Relaxed structures from a DFT study of these cases:
- Mo(CO)6 adsorbed on a full inhibitor layer of trichloro(propyl)silane (bound by Si(nPr)Cl3 + H* → SiC3H7Cl2* + HCl; 2.7 per nm²) on amorphous Al2O3 with 7.2 OH per nm²
- the reaction Mo(CO)6 → Mo(CO)5* + CO at a full inhibitor layer of trichloro(propyl)silane (bound by Si(nPr)Cl3 + H* → SiC3H7Cl2* + HCl; 2.7 per nm²) on amorphous Al2O3 with 7.2 OH per nm²
- Mo(CO)6 adsorbed on a full inhibitor layer of trichloro(propyl)silane (bound by Si(nPr)Cl3 + H* → SiC3H7Cl2* + HCl; 2.7 per nm²), less one molecule per cell, on amorphous Al2O3 with 7.2 OH per nm²
- the reaction Mo(CO)6 → Mo(CO)5* + CO at a full inhibitor layer of trichloro(propyl)silane (bound by Si(nPr)Cl3 + H* → SiC3H7Cl2* + HCl; 2.7 per nm²), less one molecule per cell, on amorphous Al2O3 with 7.2 OH per nm²

They can include metastable forms and reference structures, such as a clean host or a free molecule. Learned potentials proposed many of the starting structures, and made any amorphous part.

A slab (Al36C6Cl4H26O61Si2), relaxed in r2SCAN+rVV10 with the first 52 atoms held:
135
Lattice="10.3634 0 0 -0.0736 10.699 0 0 0 30" pbc="T T F"
H 0.559 4.656 6
H 9.607 0.713 6.199
H 5.632 10.403 6.731
O 0.467 5.129 6.829
O 9.748 10.666 6.761
H 9.216 6.821 7.071
O 5.081 10.394 7.52
H 5.85 3.325 7.611
H 1.074 0.032 7.696
O 8.667 6.339 7.703
O 9.895 2.857 7.856
O 7.309 9.059 7.923
O 7.394 1.112 8.008
O 5.21 2.731 8.013
O 2.407 3.369 8.13
Al 9.449 4.684 8.081
Al 1.776 5.05 8.104
O 2.843 6.349 8.106
Al 8.641 10.293 8.097
O 1.708 0.529 8.281
Al 1.059 2.227 8.485
Al 5.694 1.061 8.626
O 7.882 4.029 8.639
O 9.609 8.793 8.656
Al 8.473 2.212 8.85
Al 5.698 9.097 8.78
Al 8.071 7.672 8.858
O 3.776 9.044 9.201
Al 3.864 3.176 9.336
O 0.419 4.942 9.326
O 9.387 0.712 9.424
Al 3.141 7.388 9.432
O 4.031 1.361 9.509
O 6.329 7.542 9.528
Al 2.936 10.63 9.5
O 5.972 10.427 9.972
Al 6.879 4.149 10.114
O 0.801 2.328 10.245
O 5.134 4.168 10.174
Al 10.305 8.272 10.16
O 1.593 7.613 10.329
O 9.011 7.104 10.36
O 7.605 2.534 10.503
O 2.728 4.054 10.619
Al 0.226 0.58 10.739
O 4.096 6.629 10.674
Al 0.954 4.024 10.781
O 1.936 10.629 10.955
O 7.274 5.504 11.122
Al 5.875 6.843 11.183
O 9.971 9.604 11.252
Al 4.009 4.947 11.604
Al 5.879 10.116 11.635
Al 8.891 5.924 11.706
O 10.071 4.553 11.962
Al 8.009 1.815 12.092
Al 1.998 7.285 12.079
O 9.73 1.308 12.215
O 6.375 8.453 12.188
O 4.38 10.547 12.488
O 6.866 0.555 12.578
O 2.475 5.658 12.56
O 5.237 5.972 12.618
O 0.295 7.451 12.688
Al 2.546 10.408 12.685
O 4.494 3.597 12.802
Al 10.101 9.151 12.903
O 2.753 8.54 13.065
O 7.605 3.109 13.183
O 2.294 1.452 13.282
O 8.634 5.939 13.512
O 0.895 10.241 13.536
Al 0.377 1.223 13.74
Al 3.504 2.547 13.795
Al 6.01 3.35 13.803
Al 9.708 4.359 13.843
Al 7.082 8.521 13.866
Al 5.373 0.245 14.01
O 8.831 8.633 13.968
Al 2.263 5.416 14.296
Al 5.151 6.156 14.324
O 0.194 2.883 14.396
O 5.059 1.911 14.494
Al 9.971 7.062 14.461
O 0.564 5.532 14.554
H 1.642 3.357 14.846
O 2.586 3.735 14.767
O 6.509 7.158 14.786
O 6.607 9.992 14.775
O 6.042 4.73 14.925
O 3.507 6.575 14.855
Al 2.864 8.346 14.927
O 3.878 9.985 14.895
O 9.413 0.824 14.967
Al 7.654 5.651 15.107
O 1.023 8.06 15.212
O 8.633 4.169 15.353
Al 9.184 2.514 15.749
Al 8.012 10.643 15.696
H 3.866 10.225 15.833
O 8.873 6.776 15.938
H 0.875 8.242 16.149
O 7.583 1.598 16.282
H 8.588 7.628 16.332
O 3.063 8.443 16.72
Cl 2.274 1.191 16.801
H 6.887 1.891 16.87
O 8.423 9.406 16.85
O 10.027 2.559 17.278
H 7.833 9.304 17.601
Cl 5.242 6.668 17.894
Si 1.069 2.443 17.976
Cl 2.047 4.265 18.038
Si 3.941 8.28 18.018
Cl 5.204 9.954 18.198
H 2.364 7.192 19.437
H 0.497 0.773 19.604
C 2.959 8.106 19.571
H 2.241 8.935 19.602
H 3.02 0.854 19.681
C 1.044 1.721 19.677
C 2.413 1.499 20.324
H 0.429 2.381 20.3
H 2.946 2.452 20.386
H 4.561 7.298 20.771
C 3.754 8.029 20.876
H 4.236 8.994 21.062
C 2.302 0.879 21.711
H 1.705 10.62 21.666
H 2.437 6.658 21.912
C 2.881 7.645 22.064
H 3.285 0.703 22.152
H 2.065 8.356 22.2
H 1.741 1.526 22.388
H 3.458 7.615 22.99

A slab (Al36C12Cl4H26MoO67Si2), relaxed in r2SCAN+rVV10 with the first 52 atoms held:
148
Lattice="10.3634 0 0 -0.0736 10.699 0 0 0 30" pbc="T T F"
H 0.559 4.656 6
H 9.607 0.713 6.199
H 5.632 10.403 6.731
O 0.467 5.129 6.829
O 9.748 10.666 6.761
H 9.216 6.821 7.071
O 5.081 10.394 7.52
H 5.85 3.325 7.611
H 1.074 0.032 7.696
O 8.667 6.339 7.703
O 9.895 2.857 7.856
O 7.309 9.059 7.923
O 7.394 1.112 8.008
O 5.21 2.731 8.013
O 2.407 3.369 8.13
Al 9.449 4.684 8.081
Al 1.776 5.05 8.104
O 2.843 6.349 8.106
Al 8.641 10.293 8.097
O 1.708 0.529 8.281
Al 1.059 2.227 8.485
Al 5.694 1.061 8.626
O 7.882 4.029 8.639
O 9.609 8.793 8.656
Al 8.473 2.212 8.85
Al 5.698 9.097 8.78
Al 8.071 7.672 8.858
O 3.776 9.044 9.201
Al 3.864 3.176 9.336
O 0.419 4.942 9.326
O 9.387 0.712 9.424
Al 3.141 7.388 9.432
O 4.031 1.361 9.509
O 6.329 7.542 9.528
Al 2.936 10.63 9.5
O 5.972 10.427 9.972
Al 6.879 4.149 10.114
O 0.801 2.328 10.245
O 5.134 4.168 10.174
Al 10.305 8.272 10.16
O 1.593 7.613 10.329
O 9.011 7.104 10.36
O 7.605 2.534 10.503
O 2.728 4.054 10.619
Al 0.226 0.58 10.739
O 4.096 6.629 10.674
Al 0.954 4.024 10.781
O 1.936 10.629 10.955
O 7.274 5.504 11.122
Al 5.875 6.843 11.183
O 9.971 9.604 11.252
Al 4.009 4.947 11.604
Al 5.887 10.124 11.639
Al 8.887 5.923 11.699
O 10.052 4.544 11.941
Al 8.013 1.818 12.089
Al 2.003 7.277 12.083
O 9.727 1.29 12.225
O 6.38 8.459 12.19
O 4.383 10.539 12.492
O 6.877 0.56 12.577
O 2.478 5.651 12.565
O 5.244 5.969 12.613
O 0.296 7.457 12.685
Al 2.546 10.391 12.701
O 4.506 3.592 12.795
Al 10.091 9.149 12.899
O 2.764 8.529 13.073
O 7.622 3.12 13.18
O 2.296 1.432 13.304
O 8.622 5.942 13.501
O 0.892 10.218 13.546
Al 0.376 1.2 13.748
Al 3.506 2.549 13.782
Al 6.021 3.347 13.803
Al 9.683 4.338 13.81
Al 7.086 8.534 13.865
Al 5.326 0.242 14.029
O 8.834 8.633 13.982
Al 2.256 5.407 14.312
Al 5.163 6.154 14.316
O 0.188 2.869 14.358
Al 9.982 7.043 14.442
O 5.06 1.916 14.495
O 0.545 5.507 14.492
H 1.626 3.34 14.813
O 2.574 3.715 14.751
O 3.524 6.556 14.838
O 6.518 7.166 14.783
O 6.587 10.014 14.778
O 6.055 4.731 14.921
Al 2.883 8.328 14.938
O 3.791 10.047 14.895
O 9.456 0.807 15.042
Al 7.663 5.643 15.098
O 1.06 7.985 15.238
O 8.655 4.174 15.352
Al 8.029 0.04 15.706
Al 9.287 2.554 15.792
H 3.695 10.352 15.811
O 8.89 6.763 15.936
H 0.985 7.941 16.202
O 7.664 1.69 16.33
H 8.574 7.59 16.335
O 3.175 8.36 16.707
H 6.974 2.073 16.893
O 8.089 9.458 16.934
O 1.316 10.537 16.862
O 10.318 2.731 17.191
H 7.211 9.139 17.19
Cl 1.645 5.294 17.456
C 0.468 10.268 17.585
Cl 2.874 2.312 17.782
Cl 5.654 7.071 17.929
Si 4.048 8.407 18.016
Si 1.106 3.369 18.077
Cl 5.028 10.272 18.09
C 6.034 3.316 18.224
Mo 9.312 9.763 18.864
C 9.722 7.76 19.024
C 8.678 0.947 19.138
O 5.863 4 19.099
O 9.812 6.653 19.304
H 2.544 7.212 19.43
O 8.218 1.943 19.478
C 3.117 8.136 19.58
H 2.378 8.945 19.641
H 3.444 4.382 19.828
C 0.698 3.441 19.881
H 10 3.706 19.925
C 7.837 9.264 20.181
H 0.768 2.41 20.251
C 0.095 10.135 20.402
H 1.303 5.413 20.487
C 3.001 4.132 20.793
C 1.501 4.381 20.788
H 4.667 7.25 20.787
C 3.934 8.057 20.871
H 3.232 3.084 21
H 4.508 8.978 20.998
O 7.091 8.989 21.004
O 0.769 10.418 21.298
H 3.497 4.741 21.551
H 1.109 4.283 21.805
H 2.456 6.925 21.985
C 3.054 7.832 22.095
H 2.368 8.667 22.241
H 3.66 7.728 22.997

A slab (Al36C11Cl4H26MoO66Si2), relaxed in r2SCAN+rVV10 with the first 52 atoms held:
146
Lattice="10.3634 0 0 -0.0736 10.699 0 0 0 30" pbc="T T F"
H 0.559 4.656 6
H 9.607 0.713 6.199
H 5.632 10.403 6.731
O 0.467 5.129 6.829
O 9.748 10.666 6.761
H 9.216 6.821 7.071
O 5.081 10.394 7.52
H 5.85 3.325 7.611
H 1.074 0.032 7.696
O 8.667 6.339 7.703
O 9.895 2.857 7.856
O 7.309 9.059 7.923
O 7.394 1.112 8.008
O 5.21 2.731 8.013
O 2.407 3.369 8.13
Al 9.449 4.684 8.081
Al 1.776 5.05 8.104
O 2.843 6.349 8.106
Al 8.641 10.293 8.097
O 1.708 0.529 8.281
Al 1.059 2.227 8.485
Al 5.694 1.061 8.626
O 7.882 4.029 8.639
O 9.609 8.793 8.656
Al 8.473 2.212 8.85
Al 5.698 9.097 8.78
Al 8.071 7.672 8.858
O 3.776 9.044 9.201
Al 3.864 3.176 9.336
O 0.419 4.942 9.326
O 9.387 0.712 9.424
Al 3.141 7.388 9.432
O 4.031 1.361 9.509
O 6.329 7.542 9.528
Al 2.936 10.63 9.5
O 5.972 10.427 9.972
Al 6.879 4.149 10.114
O 0.801 2.328 10.245
O 5.134 4.168 10.174
Al 10.305 8.272 10.16
O 1.593 7.613 10.329
O 9.011 7.104 10.36
O 7.605 2.534 10.503
O 2.728 4.054 10.619
Al 0.226 0.58 10.739
O 4.096 6.629 10.674
Al 0.954 4.024 10.781
O 1.936 10.629 10.955
O 7.274 5.504 11.122
Al 5.875 6.843 11.183
O 9.971 9.604 11.252
Al 4.009 4.947 11.604
Al 5.888 10.123 11.64
Al 8.886 5.925 11.7
O 10.05 4.545 11.94
Al 8.014 1.817 12.088
Al 2 7.277 12.083
O 9.729 1.29 12.223
O 6.382 8.458 12.192
O 4.384 10.535 12.496
O 6.878 0.56 12.577
O 2.477 5.652 12.562
O 5.244 5.97 12.614
O 0.292 7.456 12.684
Al 2.545 10.389 12.699
O 4.51 3.588 12.79
Al 10.089 9.148 12.899
O 2.76 8.53 13.073
O 7.628 3.12 13.18
O 2.299 1.428 13.304
O 8.619 5.941 13.504
O 0.89 10.219 13.546
Al 0.378 1.201 13.743
Al 3.51 2.546 13.779
Al 6.024 3.345 13.799
Al 9.68 4.337 13.806
Al 7.086 8.53 13.868
Al 5.327 0.238 14.033
O 8.834 8.634 13.987
Al 2.255 5.408 14.309
Al 5.164 6.151 14.319
O 0.193 2.87 14.35
Al 9.98 7.042 14.444
O 5.064 1.914 14.493
O 0.544 5.506 14.489
O 2.572 3.715 14.735
H 1.624 3.34 14.794
O 3.524 6.555 14.834
O 6.517 7.165 14.789
O 6.592 10.014 14.781
O 6.059 4.727 14.917
Al 2.882 8.324 14.939
O 3.8 10.037 14.904
O 9.448 0.815 15.036
Al 7.664 5.638 15.105
O 1.057 7.985 15.235
O 8.66 4.17 15.356
Al 8.038 0.03 15.707
Al 9.304 2.556 15.792
H 3.709 10.333 15.824
O 8.891 6.759 15.939
H 0.984 7.948 16.2
O 7.669 1.686 16.345
H 8.576 7.582 16.348
O 3.161 8.349 16.71
O 8.095 9.461 16.947
O 1.303 10.525 16.875
H 7.016 2.005 16.972
O -0.005 2.707 17.175
H 7.212 9.162 17.209
Cl 1.661 5.273 17.442
C 0.455 10.294 17.612
Cl 2.951 2.297 17.653
Cl 5.566 6.928 17.939
Si 1.18 3.324 18.032
Si 4.031 8.339 18.023
Cl 5.08 10.17 18.11
Mo 9.297 9.813 18.894
C 8.622 0.998 19.105
C 9.789 7.835 19.084
O 8.131 2.002 19.368
O 9.96 6.741 19.381
H 2.506 7.189 19.447
C 3.084 8.112 19.584
H 2.351 8.927 19.627
H 3.61 4.271 19.735
C 0.844 3.351 19.851
H 10.146 3.603 19.944
H 0.943 2.316 20.203
C 7.818 9.287 20.199
H 1.47 5.323 20.435
C 0.067 10.213 20.435
C 3.176 4.039 20.71
C 1.674 4.292 20.734
H 4.64 7.254 20.806
H 3.406 2.995 20.933
C 3.891 8.048 20.882
H 4.447 8.979 21.014
O 7.068 8.984 21.008
O 0.743 10.494 21.329
H 3.682 4.659 21.453
H 1.309 4.197 21.761
H 2.438 6.877 21.988
C 3.004 7.805 22.097
H 2.288 8.618 22.226
H 3.599 7.73 23.008
